Orthorhombic CaPd5AlGa from first principles

This crystal was modelled from CaPd5Al2 (I4/mmm; itself a constructed crystal) by replacing 50% of the Al by Ga in an ordered pattern, then rearranging the Ga and Al atoms into a pattern of space group Cmcm.

Structure relaxed by r2SCAN in the program VASP. Relaxed separately: PBEsol (VASP) and the machine-learned potential PET-OMAD-S.

Computing times, on virtual CPUs of a shared Intel Xeon server
Method | k-points | One run
r2SCAN (VASP) | 5×5×5 | not given
r2SCAN (GPAW) | 5×5×5 | 36 min on 8 CPUs
PBEsol (VASP) | 5×5×5 | not given
OFR2 (VASP) | 5×5×5 | not given
PET-OMAD-S | n/a | under 1 s on 1 CPU
One run is the wall time to compute the 16-atom cell from scratch, at fixed geometry with those k-points, plus any analysis of its bands, orbitals and charges, which differs between methods.

The density of states is a broadened average over interpolated bands, and can be 20% or more from the value at the Fermi level itself. The k-mesh alone can make changes of about 3% in the density of states, so its trend here is hardly resolved.

Property | Method and value
Formation energy (eV/atom) | r2SCAN gives −0.749, PBEsol gives −0.731, PET-OMAD-S gives −0.743
Volume per atom (Å³) | r2SCAN gives 15.83, PBEsol gives 15.46, PET-OMAD-S gives 15.42
Bulk modulus (GPa) | PET-OMAD-S gives 125
Density of states within 0.4 eV of E_F (states/eV per atom) | r2SCAN gives 0.32, PBEsol gives 0.34

It has no band gap in r2SCAN.

At 0 K, PET-OMAD-S finds no imaginary vibration in a supercell of 64 atoms.

{"space_group": "Cmcm (No. 63)", "abc_angstrom": [5.847, 14.791, 5.858], "angles": [90, 90, 90], "sites": [["Ga", "4c", 0, 0.0024, 0.25], ["Al", "4c", 0, 0.4976, 0.25], ["Ca", "4c", 0, 0.2499, 0.75], ["Pd", "4c", 0, 0.2513, 0.25], ["Pd", "16h", 0.2518, 0.1043, 0.0007]]}